Relaxed surfaces of SrB2O4 (Pccn)

Miller indices refer to the conventional cell with roughly a = 8.8 Å, b = 14.2 Å, c = 5.1 Å. A slab's termination, or an adsorbate's site, needn't be the most stable one. Unless it was free, the lattice is the bulk crystal's, which may come from another functional.

A (010) slab (16 B, 32 O and 8 Sr atoms), relaxed in r2SCAN:
56
Lattice="5.093 0 0 0 8.7927 0 0 0 27.7404" pbc="T T F"
O 1.898 5.283 7.788
O 4.445 7.906 7.788
B 4.449 0.357 8.328
B 1.902 4.039 8.328
Sr 4.453 5.427 8.37
Sr 1.906 7.762 8.37
O 0.546 0.976 8.641
O 3.269 0.995 8.645
O 0.723 3.402 8.645
O 3.093 3.42 8.641
B 0.638 2.177 9.473
B 3.184 2.219 9.473
O 1.911 2.113 10.293
O 4.457 2.283 10.293
O 0.633 6.507 10.337
O 3.18 6.682 10.337
B 1.907 6.57 11.154
B 4.454 6.619 11.154
O 2.001 5.375 11.986
O 4.369 5.398 11.983
O 1.822 7.791 11.983
O 4.548 7.815 11.986
Sr 3.188 1.014 12.275
Sr 0.641 3.382 12.275
B 3.192 4.783 12.32
B 0.645 8.406 12.32
O 0.651 0.844 12.913
O 3.197 3.553 12.913
O 3.197 0.844 14.827
O 0.651 3.553 14.827
B 0.645 4.783 15.42
B 3.192 8.406 15.42
Sr 0.641 1.014 15.466
Sr 3.188 3.382 15.466
O 1.822 5.398 15.758
O 4.548 5.375 15.755
O 2.001 7.815 15.755
O 4.369 7.791 15.758
B 1.907 6.619 16.587
B 4.454 6.57 16.587
O 4.457 2.113 17.448
O 1.911 2.283 17.448
O 3.18 6.507 17.404
O 0.633 6.682 17.404
B 0.638 2.219 18.268
B 3.184 2.177 18.268
O 0.723 0.995 19.095
O 3.093 0.976 19.099
O 0.546 3.42 19.099
O 3.269 3.402 19.095
B 1.902 0.357 19.412
B 4.449 4.039 19.412
Sr 1.906 5.427 19.371
Sr 4.453 7.762 19.371
O 4.445 5.283 19.952
O 1.898 7.906 19.952
